Relaxed structures from a DFT study of these cases:
- tetrakis(dimethylamido)zirconium adsorbed on a full inhibitor layer of butanethiol (bound by BuSH → C4H9S* + ½ H2; 5.6 per nm²) on bare TiN(100)
- the reaction Zr(NMe2)4 → C8H23N4Zr* + H* (by C-H scission, on the surface's metal atoms; Zr(NMe2)4 = tetrakis(dimethylamido)zirconium) at a full inhibitor layer of butanethiol (bound by BuSH → C4H9S* + ½ H2; 5.6 per nm²) on bare TiN(100)
- the reaction [C4H9S]* + Zr(NMe2)4 → NMe2* + [C4H9S]Zr(NMe2)3 (Zr(NMe2)4 = tetrakis(dimethylamido)zirconium) at a full inhibitor layer of butanethiol (bound by BuSH → C4H9S* + ½ H2; 5.6 per nm²) on bare TiN(100)
- tetrakis(dimethylamido)zirconium adsorbed on a full inhibitor layer of butanethiol (bound by BuSH → C4H9S* + ½ H2; 5.6 per nm²), less one molecule per cell, on bare TiN(100)
- the reaction [C4H9S]* + Zr(NMe2)4 → NMe2* + [C4H9S]Zr(NMe2)3 (Zr(NMe2)4 = tetrakis(dimethylamido)zirconium) at a full inhibitor layer of butanethiol (bound by BuSH → C4H9S* + ½ H2; 5.6 per nm²), less one molecule per cell, on bare TiN(100)

They can include metastable forms and reference structures, such as a clean host or a free molecule. Learned potentials proposed many of the starting structures, and made any amorphous part.

A slab (C44H105N84S9Ti80Zr), relaxed in r2SCAN+rVV10 with the first 80 atoms held:
323
Lattice="13.3585 0 0 0 13.3585 0 0 0 32.5" pbc="T T F"
N 0 0 6
N 6.679 0 6
Ti 4.676 0.668 6
Ti 11.355 0.668 6
N 2.672 1.336 6
N 9.351 1.336 6
Ti 0.668 2.004 6
Ti 7.347 2.004 6
N 5.343 2.672 6
N 12.023 2.672 6
Ti 3.34 3.34 6
Ti 10.019 3.34 6
N 1.336 4.008 6
N 8.015 4.008 6
Ti 6.011 4.676 6
Ti 12.691 4.676 6
N 4.008 5.343 6
N 10.687 5.343 6
Ti 2.004 6.011 6
Ti 8.683 6.011 6
N 0 6.679 6
N 6.679 6.679 6
Ti 4.676 7.347 6
Ti 11.355 7.347 6
N 2.672 8.015 6
N 9.351 8.015 6
Ti 0.668 8.683 6
Ti 7.347 8.683 6
N 5.343 9.351 6
N 12.023 9.351 6
Ti 3.34 10.019 6
Ti 10.019 10.019 6
N 1.336 10.687 6
N 8.015 10.687 6
Ti 6.011 11.355 6
Ti 12.691 11.355 6
N 4.008 12.023 6
N 10.687 12.023 6
Ti 2.004 12.691 6
Ti 8.683 12.691 6
Ti 0 0 8.112
Ti 6.679 0 8.112
N 4.676 0.668 8.112
N 11.355 0.668 8.112
Ti 2.672 1.336 8.112
Ti 9.351 1.336 8.112
N 0.668 2.004 8.112
N 7.347 2.004 8.112
Ti 5.343 2.672 8.112
Ti 12.023 2.672 8.112
N 3.34 3.34 8.112
N 10.019 3.34 8.112
Ti 1.336 4.008 8.112
Ti 8.015 4.008 8.112
N 6.011 4.676 8.112
N 12.691 4.676 8.112
Ti 4.008 5.343 8.112
Ti 10.687 5.343 8.112
N 2.004 6.011 8.112
N 8.683 6.011 8.112
Ti 0 6.679 8.112
Ti 6.679 6.679 8.112
N 4.676 7.347 8.112
N 11.355 7.347 8.112
Ti 2.672 8.015 8.112
Ti 9.351 8.015 8.112
N 0.668 8.683 8.112
N 7.347 8.683 8.112
Ti 5.343 9.351 8.112
Ti 12.023 9.351 8.112
N 3.34 10.019 8.112
N 10.019 10.019 8.112
Ti 1.336 10.687 8.112
Ti 8.015 10.687 8.112
N 6.011 11.355 8.112
N 12.691 11.355 8.112
Ti 4.008 12.023 8.112
Ti 10.687 12.023 8.112
N 2.004 12.691 8.112
N 8.683 12.691 8.112
Ti 4.659 0.668 10.244
Ti 11.368 0.652 10.223
Ti 0.678 1.99 10.214
Ti 7.37 2.008 10.235
N 12.018 2.67 10.242
Ti 3.358 3.345 10.21
Ti 9.999 3.355 10.249
Ti 12.663 4.683 10.23
Ti 2.008 5.988 10.219
Ti 8.725 6.004 10.242
N 6.686 6.674 10.247
N 13.35 6.678 10.24
Ti 11.325 7.35 10.234
Ti 4.667 7.361 10.205
Ti 0.65 8.683 10.227
Ti 7.338 8.696 10.222
Ti 3.324 10.006 10.227
Ti 10.053 10.029 10.242
Ti 6.014 11.366 10.213
Ti 12.674 11.361 10.223
Ti 1.999 12.692 10.214
Ti 8.67 12.688 10.235
N 6.672 0.012 10.266
N 2.671 1.338 10.273
N 9.361 1.333 10.281
N 5.357 2.659 10.272
N 1.33 3.997 10.258
N 8.014 4.016 10.278
Ti 6.014 4.654 10.253
N 4.015 5.347 10.263
N 10.687 5.343 10.265
N 2.66 8.003 10.258
N 9.34 8.03 10.274
N 5.333 9.364 10.253
N 12.024 9.35 10.263
N 1.325 10.685 10.266
N 8.021 10.685 10.26
N 4.004 12.014 10.262
N 10.677 12.031 10.269
N 0.004 13.352 10.257
Ti 12.026 2.669 12.22
N 3.408 3.357 12.22
Ti 6.672 6.682 12.232
Ti 13.344 6.673 12.229
N 4.723 7.384 12.233
N 7.255 8.661 12.244
N 4.6 0.628 12.296
N 11.414 0.688 12.267
N 0.624 1.976 12.275
N 7.413 2.022 12.272
N 12.696 4.661 12.347
N 1.941 5.965 12.274
N 11.342 7.37 12.311
Ti 2.683 7.982 12.348
N 0.688 8.66 12.312
N 3.263 9.973 12.28
N 10.079 10.062 12.294
Ti 1.312 10.675 12.301
N 6.056 11.386 12.257
N 12.665 11.371 12.292
N 2.041 12.687 12.256
N 8.61 12.663 12.288
Ti 6.661 0.017 12.376
Ti 9.359 1.305 12.387
Ti 2.646 1.357 12.374
Ti 5.366 2.642 12.374
N 10.028 3.32 12.38
Ti 1.362 3.994 12.351
Ti 8.012 4.031 12.376
N 6 4.681 12.394
Ti 4.007 5.364 12.364
N 8.691 6.036 12.369
Ti 9.344 8.06 12.359
Ti 5.314 9.392 12.351
Ti 8.006 10.679 12.352
Ti 4.007 12.004 12.359
Ti 10.684 12.059 12.381
Ti 0.034 13.341 12.445
Ti 12.045 9.365 12.469
Ti 10.689 5.336 12.581
S 10.223 0.069 14.547
S 6.215 1.398 14.524
S 2.358 3.05 14.479
N 10.927 5.508 14.512
S 3.588 6.809 14.482
S 8.72 9.441 14.462
S 4.865 10.813 14.517
S 0.989 12.81 14.669
H 12.777 4.548 14.757
H 9.224 6.697 14.774
S 12.844 9.242 14.768
H 1.401 6.003 15.039
H 10.788 7.539 14.959
H 6.47 8.688 14.985
H 5.334 4.582 15.083
H 12.785 6.306 15.088
C 10.241 6.609 15.142
H 4.189 0.22 15.198
S 7.738 4.554 15.214
C 12.201 5.37 15.172
H 2.638 10.119 15.204
C 7.436 8.681 15.502
H 8.023 13.014 15.477
C 2.323 6.153 15.604
C 4.899 0.899 15.68
H 0.542 2.033 15.691
H 10.818 3.169 15.714
H 7.715 7.637 15.681
C 3.636 10.088 15.654
H 9.111 11.637 15.676
H 3.908 9.037 15.769
C 9.039 12.723 15.757
H 4.359 1.82 15.909
C 1.237 2.848 15.893
C 6.038 4.456 15.908
H 2.666 5.163 15.907
H 11.309 10.722 15.911
H 0.671 3.775 15.981
H 10.76 9.081 15.958
H 12.477 12.085 15.962
H 12.664 0.452 16.052
C 11.652 9.696 16.066
C 13.216 12.872 16.093
H 10.189 6.494 16.243
H 5.881 3.453 16.306
H 12.07 5.198 16.251
H 11.099 1.646 16.541
H 5.509 6.458 16.493
H 1.656 7.991 16.494
H 7.048 10.473 16.608
C 11.182 2.729 16.65
H 12.239 2.983 16.766
C 2.11 7.047 16.809
C 7.362 9.444 16.813
H 5.682 12.588 16.785
H 3.216 11.795 16.871
C 5.487 0.292 16.952
C 5.803 5.523 16.978
C 3.641 10.797 17
H 6.462 0.743 17.137
H 2.5 1.659 17.145
C 2.018 2.636 17.177
H 2.833 3.365 17.215
H 3.09 7.29 17.229
H 8.374 9.5 17.23
C 9.381 13.164 17.178
H 9.208 0.882 17.288
H 4.673 10.934 17.334
H 10.453 13.009 17.341
H 7.491 2.529 17.43
C 0.552 12.732 17.439
H 1.345 0.119 17.53
H 6.74 5.762 17.503
H 0.25 6.218 17.498
H 12.617 8.485 17.539
H 5.422 8.774 17.457
C 12.221 9.504 17.458
H 1.041 11.758 17.504
Zr 8.884 4.499 17.613
H 3.795 5.095 17.598
H 13.066 10.177 17.63
H 1.849 9.87 17.744
N 10.412 3.21 17.773
C 6.446 8.806 17.843
C 1.262 6.378 17.885
H 3.62 0.04 17.998
C 4.789 5.125 18.044
H 6.746 7.768 17.982
H 1.673 5.383 18.082
C 2.88 10.031 18.074
H 8.722 11.326 18.056
C 4.595 0.504 18.172
H 3.312 9.032 18.17
H 7.544 12.598 18.165
H 4.39 1.576 18.268
H 10.335 9.012 18.319
H 10.687 10.715 18.325
C 8.613 12.393 18.25
H 12.356 0.478 18.394
C 1.169 2.769 18.435
H 0.558 3.675 18.364
H 5.003 4.107 18.381
H 0.463 1.938 18.489
C 7.244 2.578 18.51
C 11.136 9.734 18.502
H 12.156 12.114 18.506
H 6.155 2.48 18.564
H 11.658 5.333 18.581
C 12.904 12.908 18.572
H 11.512 7.087 18.71
N 9.681 6.016 18.758
H 7.697 1.689 18.967
C 10.828 2.665 19.049
H 4.535 7.08 18.967
H 10.719 1.575 19.077
N 7.723 3.8 19.104
C 11.094 6.135 19.059
H 0.788 8.152 19.055
H 6.189 10.566 19.073
C 4.781 6.054 19.249
C 1.2 7.152 19.196
C 6.486 9.523 19.182
H 11.881 2.897 19.254
H 9.06 7.973 19.316
H 7.825 6.722 19.448
C 2.901 10.699 19.439
H 2.595 11.745 19.38
H 5.376 12.275 19.423
C 5.164 13.341 19.483
C 8.892 6.919 19.568
H 2.196 7.269 19.629
H 7.498 9.522 19.597
C 2.007 2.826 19.706
H 2.683 3.686 19.686
H 5.761 6.069 19.733
C 9.081 12.678 19.672
H 6.094 0.484 19.753
H 2.623 1.93 19.815
H 10.143 12.448 19.793
H 8.945 0.368 19.948
H 10.228 3.09 19.856
H 0.577 6.634 19.929
H 5.823 9.056 19.914
C 11.605 9.643 19.946
H 3.902 10.675 19.871
H 4.051 5.729 19.993
C 0.133 12.934 19.975
H 0.918 0.329 20.065
H 11.274 6.08 20.145
H 2.23 10.192 20.137
H 12.016 8.658 20.175
H 12.385 10.379 20.151
H 0.571 11.974 20.246
H 4.458 0.126 20.304
H 8.525 12.075 20.394
C 7.513 3.86 20.524
H 1.382 2.912 20.597
H 9.135 6.805 20.636
H 10.783 9.83 20.641
H 12.721 13.167 20.715
H 6.441 3.832 20.775
H 7.936 4.776 20.935
H 7.983 3.005 21.035

A slab (C34H78N81S8Ti80), relaxed in r2SCAN+rVV10 with the first 80 atoms held:
281
Lattice="13.3585 0 0 0 13.3585 0 0 0 32.5" pbc="T T F"
N 0 0 6
N 6.679 0 6
Ti 4.676 0.668 6
Ti 11.355 0.668 6
N 2.672 1.336 6
N 9.351 1.336 6
Ti 0.668 2.004 6
Ti 7.347 2.004 6
N 5.343 2.672 6
N 12.023 2.672 6
Ti 3.34 3.34 6
Ti 10.019 3.34 6
N 1.336 4.008 6
N 8.015 4.008 6
Ti 6.011 4.676 6
Ti 12.691 4.676 6
N 4.008 5.343 6
N 10.687 5.343 6
Ti 2.004 6.011 6
Ti 8.683 6.011 6
N 0 6.679 6
N 6.679 6.679 6
Ti 4.676 7.347 6
Ti 11.355 7.347 6
N 2.672 8.015 6
N 9.351 8.015 6
Ti 0.668 8.683 6
Ti 7.347 8.683 6
N 5.343 9.351 6
N 12.023 9.351 6
Ti 3.34 10.019 6
Ti 10.019 10.019 6
N 1.336 10.687 6
N 8.015 10.687 6
Ti 6.011 11.355 6
Ti 12.691 11.355 6
N 4.008 12.023 6
N 10.687 12.023 6
Ti 2.004 12.691 6
Ti 8.683 12.691 6
Ti 0 0 8.112
Ti 6.679 0 8.112
N 4.676 0.668 8.112
N 11.355 0.668 8.112
Ti 2.672 1.336 8.112
Ti 9.351 1.336 8.112
N 0.668 2.004 8.112
N 7.347 2.004 8.112
Ti 5.343 2.672 8.112
Ti 12.023 2.672 8.112
N 3.34 3.34 8.112
N 10.019 3.34 8.112
Ti 1.336 4.008 8.112
Ti 8.015 4.008 8.112
N 6.011 4.676 8.112
N 12.691 4.676 8.112
Ti 4.008 5.343 8.112
Ti 10.687 5.343 8.112
N 2.004 6.011 8.112
N 8.683 6.011 8.112
Ti 0 6.679 8.112
Ti 6.679 6.679 8.112
N 4.676 7.347 8.112
N 11.355 7.347 8.112
Ti 2.672 8.015 8.112
Ti 9.351 8.015 8.112
N 0.668 8.683 8.112
N 7.347 8.683 8.112
Ti 5.343 9.351 8.112
Ti 12.023 9.351 8.112
N 3.34 10.019 8.112
N 10.019 10.019 8.112
Ti 1.336 10.687 8.112
Ti 8.015 10.687 8.112
N 6.011 11.355 8.112
N 12.691 11.355 8.112
Ti 4.008 12.023 8.112
Ti 10.687 12.023 8.112
N 2.004 12.691 8.112
N 8.683 12.691 8.112
Ti 4.69 0.663 10.215
Ti 11.379 0.676 10.23
N 2.678 1.334 10.235
Ti 0.657 2.003 10.203
Ti 7.365 2.003 10.225
Ti 10.049 3.352 10.237
N 8.018 4.014 10.241
Ti 5.979 4.662 10.232
Ti 12.657 4.684 10.233
Ti 2.002 5.988 10.239
Ti 8.719 6.02 10.22
N 6.677 6.677 10.241
Ti 11.322 7.347 10.239
Ti 4.651 7.352 10.209
Ti 0.655 8.695 10.223
Ti 7.336 8.702 10.22
Ti 3.323 10.002 10.235
Ti 10.046 10.023 10.242
Ti 6.02 11.365 10.217
Ti 12.675 11.355 10.228
Ti 2.009 12.67 10.201
Ti 8.678 12.686 10.239
N 6.685 0.01 10.266
N 9.366 1.336 10.27
N 5.348 2.666 10.268
N 12.033 2.678 10.268
Ti 3.349 3.353 10.252
N 1.325 4.002 10.28
N 3.997 5.345 10.273
N 10.68 5.351 10.258
N 13.347 6.683 10.254
N 2.657 8 10.269
N 9.338 8.032 10.268
N 12.021 9.348 10.273
N 5.331 9.361 10.257
N 1.326 10.683 10.278
N 8.024 10.686 10.267
N 4.014 12.007 10.256
N 10.683 12.038 10.275
N 0.01 13.347 10.257
Ti 2.699 1.326 12.224
N 0.715 1.946 12.212
Ti 8.016 4.017 12.234
Ti 6.654 6.685 12.216
N 4.711 7.383 12.243
N 6.067 11.388 12.245
N 2.074 12.676 12.222
N 4.626 0.621 12.26
N 11.446 0.699 12.269
N 7.422 2.029 12.278
N 10.036 3.332 12.346
N 12.652 4.732 12.294
N 1.923 5.972 12.302
N 8.637 6.039 12.325
Ti 13.323 6.688 12.252
N 0.691 8.671 12.276
N 7.259 8.665 12.254
N 3.267 9.974 12.299
N 10.078 10.066 12.291
N 12.653 11.358 12.303
N 8.617 12.666 12.284
Ti 6.661 0.051 12.355
Ti 9.376 1.322 12.369
Ti 5.366 2.682 12.382
Ti 12.079 2.684 12.386
N 3.335 3.332 12.436
Ti 1.316 3.987 12.373
N 6.011 4.678 12.384
Ti 3.981 5.334 12.395
N 11.312 7.345 12.351
Ti 2.686 7.971 12.362
Ti 9.331 8.051 12.36
Ti 5.318 9.389 12.361
Ti 1.317 10.696 12.357
Ti 8.017 10.672 12.364
Ti 4.024 11.981 12.356
Ti 10.683 12.074 12.381
Ti 0.049 13.333 12.411
Ti 12.041 9.371 12.467
Ti 10.643 5.338 12.605
S 10.156 0.194 14.516
S 0.124 2.894 14.538
H 8.967 3.556 14.539
N 10.246 5.236 14.499
S 3.672 6.678 14.53
S 8.809 9.37 14.499
S 4.945 10.816 14.51
S 6.03 1.619 14.553
S 0.991 12.602 14.575
S 12.975 8.996 14.731
H 3.629 1.692 14.795
H 8.174 5.117 14.941
C 9.107 4.527 15.031
H 11.546 6.796 15.043
H 6.577 8.563 14.993
H 7.959 12.685 15.063
H 4.292 0.136 15.317
H 1.498 5.946 15.295
H 2.757 10.1 15.283
C 4.442 1.218 15.36
C 10.663 6.273 15.414
C 7.538 8.557 15.518
H 12.209 12.018 15.462
H 9.871 7.021 15.556
C 8.891 12.85 15.617
H 11.604 3.717 15.732
C 2.503 5.95 15.729
H 7.839 7.513 15.655
C 3.761 10.14 15.718
H 12.667 0.305 15.848
H 12.917 4.884 15.804
C 13.034 12.634 15.825
C 12.678 3.821 15.886
H 2.798 4.91 15.898
H 10.876 8.85 15.889
H 4.071 9.112 15.919
H 9.258 11.867 15.928
H 9.231 4.305 16.1
C 11.865 9.213 16.162
H 10.896 5.853 16.403
H 11.752 10.282 16.353
H 8.26 1.349 16.494
H 7.032 10.261 16.711
C 8.64 0.377 16.827
C 4.386 1.717 16.796
H 2.281 2.131 16.787
H 4.679 2.773 16.832
H 2.114 7.739 16.847
H 3.278 11.933 16.789
C 7.416 9.247 16.868
C 2.545 6.748 17.026
C 3.772 10.977 16.991
H 12.637 7.47 17.161
H 0.42 11.144 17.18
C 0.105 12.192 17.21
H 6.705 12.91 17.245
H 2.683 0.502 17.251
H 9.588 0.561 17.346
H 12.996 2.195 17.262
C 13.067 3.289 17.256
H 3.593 6.91 17.303
H 8.415 9.355 17.308
H 4.808 11.214 17.263
H 5.117 1.17 17.399
C 2.99 1.544 17.38
H 5.515 8.399 17.404
C 12.368 8.503 17.409
H 0.755 3.529 17.465
H 0.975 12.772 17.533
C 6.516 8.491 17.838
H 13.289 8.977 17.771
C 7.641 13.097 17.786
H 0.772 5.941 17.947
H 2.075 10.005 17.893
H 11.445 11.833 17.879
H 6.89 7.467 17.957
H 8.015 12.114 18.096
H 11.149 3.522 18.199
C 1.832 6.071 18.189
H 10.428 7.961 18.151
C 3.097 10.287 18.17
C 12.335 12.373 18.223
H 12.048 0.073 18.25
H 12.151 4.957 18.265
H 2.241 5.063 18.323
C 12.179 3.864 18.356
H 3.618 9.349 18.388
C 11.311 8.503 18.512
H 7.014 1.588 18.73
H 10.981 9.531 18.697
C 2.908 1.924 18.85
C 7.378 0.598 19.015
H 3.204 2.966 19.007
H 6.085 10.204 19.093
H 1.894 1.805 19.239
C 6.44 9.175 19.196
H 2.54 12.1 19.22
H 1.577 7.869 19.373
C 3.076 11.167 19.412
H 3.574 1.301 19.452
C 1.978 6.859 19.484
H 8.293 0.737 19.595
H 12.15 6.855 19.649
H 13.034 10.858 19.607
C 12.719 11.905 19.62
H 6.632 0.145 19.673
H 7.425 9.214 19.668
H 4.092 11.431 19.719
C 12.653 3.481 19.75
H 3.03 6.951 19.763
C 11.803 7.879 19.811
H 12.667 2.395 19.874
H 0.311 3.844 19.927
H 5.762 8.655 19.876
H 0.193 12.491 20.014
H 12.64 8.444 20.226
H 1.45 6.38 20.311
H 2.59 10.671 20.254
H 11.885 11.995 20.319
H 12.008 3.898 20.526
H 11.014 7.85 20.565

A molecule (C10H27N3SZr), relaxed in r2SCAN+rVV10:
42
C10H27N3SZr
C -3.759 -1.161 -3.19
C -3.419 -0.686 -1.783
C -2.425 0.47 -1.784
C -2.073 0.934 -0.38
S -0.847 2.306 -0.356
H -4.2 -0.354 -3.778
H -2.861 -1.497 -3.714
H -4.467 -1.99 -3.175
H -3.003 -1.518 -1.204
H -4.334 -0.38 -1.264
H -1.507 0.167 -2.295
H -2.83 1.315 -2.348
H -1.711 0.064 0.197
H -2.961 1.282 0.154
Zr 0.738 0.644 0.548
C 3.794 1.429 0.048
N 2.565 1.528 0.798
C 2.708 2.361 1.977
H 3.662 0.786 -0.824
H 4.134 2.414 -0.304
H 4.607 1.005 0.657
H 1.766 2.409 2.536
H 2.983 3.392 1.714
H 3.478 1.974 2.661
C 1.133 -0.866 3.064
N 0.11 -0.142 2.334
C -1.109 -0.002 3.098
H 0.82 -1.895 3.289
H 1.38 -0.379 4.02
H 2.058 -0.928 2.479
H -1.846 0.581 2.544
H -1.554 -0.98 3.333
H -0.93 0.511 4.054
C 1.36 -0.475 -2.15
N 0.987 -0.867 -0.805
C 0.827 -2.297 -0.672
H 0.62 -0.808 -2.893
H 1.43 0.615 -2.232
H 2.333 -0.897 -2.442
H 0.034 -2.677 -1.334
H 1.75 -2.835 -0.931
H 0.559 -2.556 0.354
